Relaxed structures: Ba2TeH2

Films of Ba2TeH2 were cut with (100) or (101) faces. Each has the bulk's composition, and bare surfaces. Indices refer to the conventional cell of the ordered crystal (I4/mmm). The in-plane lattice was held at the bulk's, and all atoms relaxed.

Ba2TeH2 (I4/mmm), relaxed in PBEsol:
{"group": "I4/mmm", "cell": {"a": 4.337, "c": 13.597}, "sites": [["Ba", "4e", 0, 0, 0.3587], ["H", "4d", 0, 0.5, 0.25], ["Te", "2a", 0, 0, 0]]}

The (100) surface of Ba2TeH2 (I4/mmm), 13.0 Å film, relaxed in HSE06:
30
Lattice="13.9439 0 0 0 4.3873 0 0 0 23.843" pbc="T T F"
Ba 2.392 2.194 6.51
Ba 11.552 2.194 6.51
H 3.462 0 6.588
H 10.482 0 6.588
Te 6.972 2.194 6.789
Te 0 0 7.965
Ba 5.13 0 8.65
Ba 8.814 0 8.65
H 3.505 2.194 8.679
H 10.439 2.194 8.679
Ba 2.029 2.194 10.791
Ba 11.915 2.194 10.791
H 3.484 0 10.863
H 10.46 0 10.863
Te 6.972 2.194 11.144
Te 0 0 12.699
H 3.488 2.194 12.98
H 10.456 2.194 12.98
Ba 4.943 0 13.052
Ba 9.001 0 13.052
H 3.467 0 15.164
H 10.477 0 15.164
Ba 1.842 2.194 15.193
Ba 12.102 2.194 15.193
Te 6.972 2.194 15.878
Te 0 0 17.054
Ba 4.58 0 17.333
Ba 9.364 0 17.333
H 3.51 2.194 17.255
H 10.434 2.194 17.255

The (100) surface of Ba2TeH2 (I4/mmm), 13.0 Å film, relaxed in PBEsol:
30
Lattice="13.5965 0 0 0 4.3372 0 0 0 23.843" pbc="T T F"
Ba 2.356 2.169 6.567
Ba 11.24 2.169 6.567
H 3.397 0 6.733
H 10.199 0 6.733
Te 6.798 2.169 6.816
Te 0 0 8.079
Ba 5.02 0 8.732
Ba 8.576 0 8.732
H 3.45 2.169 8.714
H 10.146 2.169 8.714
Ba 1.967 2.169 10.782
Ba 11.63 2.169 10.782
H 3.396 0 10.893
H 10.2 0 10.893
Te 6.798 2.169 11.127
Te 0 0 12.716
H 3.402 2.169 12.95
H 10.195 2.169 12.95
Ba 4.831 0 13.061
Ba 8.765 0 13.061
H 3.348 0 15.129
H 10.248 0 15.129
Ba 1.778 2.169 15.111
Ba 11.818 2.169 15.111
Te 6.798 2.169 15.764
Te 0 0 17.027
H 3.401 2.169 17.11
H 10.196 2.169 17.11
Ba 4.442 0 17.276
Ba 9.154 0 17.276

The (100) surface of Ba2TeH2 (I4/mmm), 13.0 Å film, relaxed in r2SCAN:
30
Lattice="13.9098 0 0 0 4.4071 0 0 0 23.843" pbc="T T F"
Ba 2.403 2.204 6.499
Ba 11.506 2.204 6.499
H 3.462 0 6.59
H 10.448 0 6.59
Te 6.955 2.204 6.752
Te 0 0 7.991
Ba 5.125 0 8.649
Ba 8.785 0 8.649
H 3.509 2.204 8.673
H 10.4 2.204 8.673
Ba 2.021 2.204 10.781
Ba 11.888 2.204 10.781
H 3.475 0 10.86
H 10.435 0 10.86
Te 6.955 2.204 11.127
Te 0 0 12.716
H 3.48 2.204 12.983
H 10.43 2.204 12.983
Ba 4.933 0 13.062
Ba 8.976 0 13.062
H 3.445 0 15.17
H 10.464 0 15.17
Ba 1.83 2.204 15.194
Ba 12.08 2.204 15.194
Te 6.955 2.204 15.852
Te 0 0 17.091
Ba 4.551 0 17.344
Ba 9.358 0 17.344
H 3.493 2.204 17.253
H 10.417 2.204 17.253

The (101) surface of Ba2TeH2 (I4/mmm), 12.4 Å film, relaxed in HSE06:
15
Lattice="4.3873 0 0 -2.1936 7.3088 0 0 0 24.2284" pbc="T T F"
Ba 0 6.533 6.677
H 2.194 5.199 6.766
Te 0 1.44 7.991
H 0 5.451 8.932
Ba 2.194 3.963 9.261
Ba 2.194 0.21 10.701
H 2.194 6.012 11.021
Te 0 2.7 12.114
H 0 6.697 13.208
Ba 2.194 5.19 13.527
Ba 2.194 1.437 14.967
H 2.194 7.258 15.297
Te 0 3.96 16.237
H 2.194 0.201 17.463
Ba 2.194 6.176 17.552

The (101) surface of Ba2TeH2 (I4/mmm), 12.4 Å film, relaxed in PBEsol:
15
Lattice="4.3372 0 0 -2.1686 7.1358 0 0 0 24.2284" pbc="T T F"
Ba 0 6.32 6.716
H 2.169 5.014 6.882
Te 0 1.365 8.042
H 0 5.299 8.967
Ba 2.169 3.841 9.316
Ba 2.169 0.188 10.707
H 2.169 5.861 11.035
Te 0 2.636 12.114
H 0 6.547 13.194
Ba 2.169 5.084 13.522
Ba 2.169 1.431 14.913
H 2.169 7.109 15.261
Te 0 3.907 16.187
H 2.169 0.258 17.346
Ba 2.169 6.088 17.512

The (101) surface of Ba2TeH2 (I4/mmm), 12.4 Å film, relaxed in r2SCAN:
15
Lattice="4.4071 0 0 -2.2036 7.2956 0 0 0 24.2284" pbc="T T F"
Ba 0 6.486 6.654
H 2.204 5.152 6.758
Te 0 1.422 7.967
H 0 5.426 8.925
Ba 2.204 3.94 9.259
Ba 2.204 0.199 10.691
H 2.204 5.999 11.02
Te 0 2.695 12.114
H 0 6.687 13.209
Ba 2.204 5.191 13.537
Ba 2.204 1.45 14.969
H 2.204 7.259 15.303
Te 0 3.969 16.261
H 2.204 0.238 17.47
Ba 2.204 6.2 17.574
